Relaxed point defects in Bi2Ge3O9 (P63/m)

Each is one defect in a periodic cell, named by the atoms that it adds and removes. Nearby atoms may have rearranged, and its site needn't be the most stable one. Unless it was free, the lattice is the bulk crystal's, which may come from another functional.

Mg in place of one Ge atom (Bi12Ge17MgO54, charge -2), loosely relaxed in r2SCAN:
84
Lattice="0 0 9.9035 10.5022 6.0635 0 0 12.1269 0" pbc="T T T"
Bi 10.408 10.121 0.245
Bi 6.942 4.031 0.305
Bi 3.498 10.308 0.43
O 8.911 8.085 0.758
O 9.438 12.552 0.783
O 2.816 12.396 0.899
O 5.392 14.172 0.998
O 9.429 15.668 1.022
O 6.337 6.503 1.08
O 6.187 9.473 1.087
O 1.439 8.179 1.178
O 2.528 2.862 1.462
O 3.866 7.567 2.186
O 4.68 4.731 2.271
O 1.88 5.496 2.322
Ge 5.207 6.45 2.424
Ge 9.029 7.508 2.433
O 5.587 11.632 2.403
Ge 8.84 12.598 2.439
Ge 2.111 7.268 2.501
O 1.149 11.038 2.452
Mg 1.746 12.935 2.47
Ge 5.789 13.368 2.523
Ge 10.026 16.546 2.465
Ge 3.038 4.132 2.557
O 8.77 5.742 2.565
Ge 6.711 10.129 2.636
O 8.332 10.905 2.708
O 7.54 13.763 2.704
O 0.123 1.898 3.002
O 7.714 8.402 3.264
O 10.161 12.786 3.571
O 5.214 14.266 3.929
O 9.561 15.664 3.939
O 1.941 8.101 4.043
O 5.793 6.46 4.086
O 5.783 9.762 4.109
O 2.828 12.598 4.052
O 2.638 3.609 4.189
Bi 3.334 10.367 4.539
Bi 0.216 3.971 4.611
Bi 7.13 16.188 4.662
Bi 0.093 8.149 5.172
Bi 6.565 8.128 5.237
Bi 3.558 14.046 5.338
O 8.002 5.655 5.821
O 8.863 9.895 5.827
O 4.382 8.706 5.931
O 1.621 10.067 5.901
O 8.093 14.714 5.909
O 1.016 2.534 5.993
O 0.763 5.612 5.973
O 5.628 3.877 6.229
O 4.063 11.58 6.177
O 6.58 10.407 7.219
O 5.867 13.258 7.208
O 3.104 4.529 7.263
Ge 8.351 10.752 7.257
O 8.657 12.495 7.318
Ge 7.513 13.884 7.339
Ge 8.724 5.619 7.417
Ge 1.749 5.654 7.422
O 5.169 6.554 7.373
Ge 5.27 11.577 7.433
Ge 0.53 1.785 7.5
Ge 4.861 4.805 7.49
O 2.323 7.352 7.497
Ge 3.999 7.937 7.464
Ge 1.305 10.809 7.464
O 9.359 7.286 7.573
O 1.679 12.538 7.551
O 10.042 16.573 7.628
O 7.583 5.53 8.739
O 8.774 9.988 8.781
O 1.029 2.683 8.916
O 0.822 5.594 8.909
O 4.549 8.78 8.889
O 1.921 9.975 8.868
O 7.872 14.684 8.855
O 4.575 11.688 9.034
O 5.112 4.091 9.073
Bi 6.978 8.07 9.598
Bi 10.381 14.208 9.639
Bi 3.586 13.956 9.688

Mg in place of one Ge atom (Bi12Ge17MgO54), loosely relaxed in r2SCAN:
84
Lattice="0 0 9.9035 10.5022 6.0635 0 0 12.1269 0" pbc="T T T"
Bi 10.356 10.162 0.249
Bi 7.149 16.197 0.311
Bi 3.437 10.022 0.377
O 8.912 8.106 0.729
O 9.553 12.618 0.867
O 9.553 15.767 0.886
O 5.534 14.135 0.954
O 6.446 6.482 1.092
O 1.586 8.226 1.069
O 6.115 9.461 1.083
O 1.705 11.767 1.226
O 2.751 2.716 1.462
O 3.962 7.568 2.126
O 4.709 4.723 2.224
O 1.94 5.479 2.164
Ge 5.284 6.428 2.408
Ge 2.216 7.246 2.39
Ge 9.039 7.548 2.401
Ge 10.062 16.542 2.388
Mg 1.793 1.155 2.531
Ge 3.076 4.124 2.523
O 8.893 5.766 2.53
O 1.302 10.998 2.454
O 5.542 11.669 2.454
Ge 8.851 12.581 2.479
Ge 6.661 10.155 2.608
O 8.296 10.884 2.564
Ge 5.824 13.394 2.552
O 7.572 13.778 2.728
O 0.105 2.012 2.972
O 7.716 8.385 3.256
O 10.058 12.619 3.742
O 9.709 15.622 3.836
O 1.951 8.024 3.943
O 5.201 14.351 3.894
O 2.872 12.646 3.992
O 2.547 3.574 4.101
O 5.813 6.429 4.086
O 5.809 9.76 4.119
Bi 3.441 10.416 4.585
Bi 0.088 3.967 4.67
Bi 7.091 16.201 4.674
Bi 0.165 8.103 5.139
Bi 6.621 8.118 5.222
Bi 3.53 14.089 5.316
O 8.016 5.663 5.806
O 1.635 10.155 5.828
O 8.704 9.879 5.87
O 8.037 14.698 5.897
O 0.978 2.46 5.96
O 4.409 8.781 5.994
O 0.707 5.523 6.054
O 5.584 3.877 6.218
O 4.129 11.727 6.176
Ge 8.239 10.772 7.301
O 8.593 12.502 7.321
O 3.095 4.465 7.401
Ge 8.75 5.63 7.397
O 5.142 6.54 7.377
O 2.304 7.295 7.36
Ge 3.956 7.916 7.443
O 6.462 10.491 7.393
Ge 1.313 10.818 7.426
Ge 7.502 13.919 7.375
Ge 0.541 1.791 7.528
Ge 4.855 4.806 7.495
Ge 1.725 5.599 7.467
O 9.364 7.293 7.62
Ge 5.172 11.681 7.582
O 5.803 13.379 7.573
O 10.057 16.576 7.616
O 1.679 12.538 7.67
O 7.543 5.508 8.671
O 1.986 9.811 8.694
O 1.032 2.83 8.848
O 8.705 10.034 8.827
O 7.991 14.726 8.852
O 0.823 5.686 8.972
O 4.485 8.633 8.96
O 5.153 3.989 9.066
O 4.304 11.735 9.123
Bi 10.46 14.148 9.544
Bi 3.916 14.28 9.535
Bi 6.994 8.09 9.592

Mg in place of one Ge atom (Bi12Ge17MgO54, charge +2), loosely relaxed in r2SCAN:
84
Lattice="0 0 9.9035 10.5022 6.0635 0 0 12.1269 0" pbc="T T T"
Bi 0.031 4.093 0.297
Bi 3.482 9.949 0.266
Bi 7.25 16.285 0.351
O 2.553 3.873 0.81
O 6.126 6.469 0.947
O 1.871 8.096 0.896
O 5.851 9.615 0.865
O 9.717 12.608 0.946
O 9.586 15.487 1.075
O 8.311 8.423 1.277
O 1.906 11.504 1.459
O 4.08 13.847 1.536
O 7.112 13.68 1.934
O 0.474 1.909 2.026
O 9.019 5.757 2.127
Ge 8.59 12.687 2.296
Ge 9.333 7.504 2.388
Ge 6.513 10.253 2.386
O 8.127 10.959 2.355
Ge 3.018 4.275 2.478
Ge 5.314 6.469 2.51
Ge 2.219 7.363 2.482
Mg 2.228 13.357 2.519
Ge 10.051 16.466 2.451
O 4.71 4.768 2.591
O 3.985 7.638 2.57
O 1.321 10.928 2.615
Ge 5.452 13.305 2.554
O 5.292 11.548 2.685
O 1.882 5.64 2.766
O 2.57 3.035 3.635
O 1.527 8.376 3.72
O 6.155 9.238 3.747
O 9.412 12.85 3.832
O 6.376 6.408 3.908
O 9.525 15.87 4.013
O 8.993 8.044 4.052
O 2.92 12.479 4.097
O 5.408 14.136 4.106
Bi 3.536 10.358 4.649
Bi 10.422 10.047 4.667
Bi 6.991 16.149 4.698
Bi 10.406 14.213 5.149
Bi 7.123 8.006 5.197
Bi 3.6 14.013 5.337
O 0.717 5.569 5.949
O 1.795 10.069 5.872
O 8.623 10.068 5.869
O 1.007 2.682 5.989
O 7.753 5.574 6.018
O 4.584 8.788 5.964
O 7.99 14.671 5.959
O 5.343 3.857 6.094
O 4.375 11.735 6.117
O 2.381 7.271 7.245
Ge 4.044 7.847 7.325
Ge 0.563 1.807 7.444
Ge 1.715 5.617 7.388
Ge 8.786 5.631 7.423
O 5.221 6.48 7.383
O 9.395 7.309 7.371
Ge 1.348 10.824 7.386
Ge 8.308 10.793 7.447
O 1.718 12.557 7.444
Ge 4.85 4.768 7.498
Ge 7.536 13.917 7.48
O 10.089 16.572 7.469
O 3.072 4.443 7.575
O 8.666 12.528 7.556
O 6.554 10.511 7.71
Ge 5.243 11.691 7.65
O 5.855 13.382 7.711
O 8.97 9.829 8.745
O 1.865 9.854 8.761
O 1.115 2.629 8.91
O 0.803 5.69 8.89
O 7.862 5.695 8.933
O 4.485 8.557 8.894
O 8.076 14.87 8.853
O 5.282 3.958 9.039
O 4.157 11.653 9.037
Bi 3.513 2.501 9.416
Bi 0.051 8.017 9.529
Bi 6.9 8.066 9.605

Mg in place of one Ge atom (Bi12Ge17MgO54, charge -1, atomic moments summing to 0.9 μB), loosely relaxed in r2SCAN:
84
Lattice="0 0 9.9035 10.5022 6.0635 0 0 12.1269 0" pbc="T T T"
Bi 10.39 10.127 0.243
Bi 6.97 4.029 0.298
Bi 3.528 10.292 0.395
O 8.902 8.096 0.764
O 9.448 12.553 0.795
O 2.771 12.38 0.863
O 5.386 14.174 1.006
O 9.441 15.688 1.007
O 6.345 6.492 1.076
O 6.168 9.475 1.079
O 1.454 8.193 1.181
O 2.541 2.844 1.477
O 3.884 7.569 2.189
O 4.682 4.724 2.267
O 1.884 5.5 2.324
Ge 5.216 6.439 2.424
Ge 9.022 7.516 2.438
O 5.565 11.637 2.402
Ge 8.837 12.595 2.446
Ge 2.13 7.272 2.497
O 1.141 11.05 2.487
Mg 1.74 12.958 2.463
Ge 5.794 13.369 2.53
Ge 10.011 16.556 2.467
Ge 3.039 4.136 2.559
O 8.763 5.75 2.566
Ge 6.689 10.139 2.628
O 8.312 10.906 2.705
O 7.541 13.769 2.7
O 0.116 1.904 3.005
O 7.703 8.404 3.266
O 10.151 12.78 3.587
O 5.226 14.269 3.941
O 9.554 15.663 3.935
O 1.943 8.115 4.037
O 2.856 12.596 4.03
O 5.808 6.443 4.085
O 5.758 9.746 4.097
O 2.637 3.601 4.188
Bi 0.215 3.967 4.619
Bi 3.344 10.34 4.552
Bi 7.12 16.192 4.669
Bi 0.089 8.141 5.174
Bi 6.579 8.122 5.228
Bi 3.568 14.06 5.34
O 7.979 5.661 5.837
O 8.866 9.878 5.829
O 4.378 8.711 5.944
O 1.622 10.076 5.897
O 8.1 14.72 5.912
O 1.034 2.528 5.994
O 0.755 5.614 5.977
O 5.589 3.873 6.208
O 4.07 11.597 6.16
O 6.574 10.412 7.193
O 5.871 13.275 7.206
O 3.086 4.516 7.287
Ge 8.346 10.746 7.251
O 8.66 12.487 7.324
Ge 7.526 13.88 7.341
Ge 8.733 5.626 7.42
Ge 1.736 5.652 7.428
O 5.154 6.544 7.4
Ge 5.279 11.593 7.418
Ge 0.541 1.787 7.505
Ge 4.844 4.795 7.49
O 2.31 7.352 7.5
Ge 3.985 7.925 7.469
Ge 1.308 10.815 7.464
O 9.37 7.291 7.575
O 1.694 12.541 7.562
O 10.048 16.578 7.632
O 7.59 5.535 8.746
O 1.948 9.957 8.846
O 8.757 9.98 8.78
O 1.039 2.695 8.918
O 0.805 5.609 8.915
O 4.55 8.777 8.893
O 7.892 14.686 8.853
O 4.581 11.701 9.023
O 5.123 4.04 9.057
Bi 6.985 8.064 9.596
Bi 10.399 14.19 9.634
Bi 3.588 13.979 9.696

Mg in place of one Ge atom (Bi12Ge17MgO54, charge +1, atomic moments summing to 0.9 μB), loosely relaxed in r2SCAN:
84
Lattice="0 0 9.9035 10.5022 6.0635 0 0 12.1269 0" pbc="T T T"
Bi 0.074 4.122 0.304
Bi 3.564 9.954 0.27
Bi 7.207 16.262 0.352
O 2.572 3.816 0.836
O 5.953 9.711 0.785
O 1.838 8.021 0.868
O 9.684 12.591 0.913
O 6.115 6.513 0.962
O 9.546 15.499 1.078
O 8.22 8.476 1.391
O 1.588 11.69 1.451
O 4.112 13.755 1.522
O 7.111 13.638 1.938
O 0.436 1.939 2.005
O 8.96 5.795 2.143
Ge 8.605 12.684 2.301
Ge 9.297 7.54 2.42
Ge 6.616 10.178 2.359
Mg 2.223 1.365 2.546
Ge 3.016 4.306 2.491
Ge 5.317 6.504 2.528
Ge 2.194 7.372 2.464
O 8.201 10.948 2.465
Ge 9.943 16.483 2.46
O 4.702 4.8 2.578
O 3.961 7.643 2.586
O 1.212 11.002 2.567
Ge 5.462 13.23 2.572
O 1.85 5.644 2.746
O 5.382 11.476 2.746
O 2.577 3.064 3.645
O 6.196 9.095 3.646
O 1.511 8.421 3.677
O 9.436 12.932 3.813
O 6.344 6.375 3.953
O 2.928 12.482 4.04
O 9.507 15.916 4.05
O 9.023 8.004 4.113
O 5.401 14.109 4.099
Bi 3.555 10.329 4.596
Bi 10.422 10.036 4.677
Bi 6.982 16.15 4.7
Bi 10.434 14.26 5.148
Bi 7.108 7.985 5.218
Bi 3.633 13.941 5.35
O 1.802 10.087 5.843
O 0.724 5.573 5.94
O 8.64 10.08 5.884
O 0.984 2.674 6.004
O 7.769 5.563 6.028
O 4.609 8.802 5.976
O 8.004 14.683 5.967
O 5.354 3.845 6.107
O 4.409 11.735 6.06
O 2.405 7.281 7.215
Ge 4.072 7.862 7.329
Ge 1.73 5.635 7.367
Ge 8.794 5.597 7.439
O 5.226 6.47 7.382
Ge 1.372 10.798 7.381
O 1.721 12.542 7.429
O 10.104 16.545 7.45
Ge 0.566 1.787 7.454
Ge 4.839 4.762 7.492
O 9.397 7.283 7.452
Ge 8.325 10.798 7.46
Ge 7.539 13.915 7.47
O 3.065 4.447 7.552
Ge 5.252 11.681 7.608
O 8.678 12.533 7.556
O 6.571 10.51 7.684
O 5.857 13.378 7.669
O 1.883 9.869 8.773
O 8.985 9.852 8.777
O 1.128 2.616 8.916
O 7.862 5.636 8.941
O 0.827 5.699 8.878
O 4.502 8.532 8.908
O 8.033 14.85 8.868
O 5.247 3.944 9.042
O 4.181 11.653 8.989
Bi 3.524 2.442 9.419
Bi 0.064 8.019 9.527
Bi 6.916 8.095 9.603
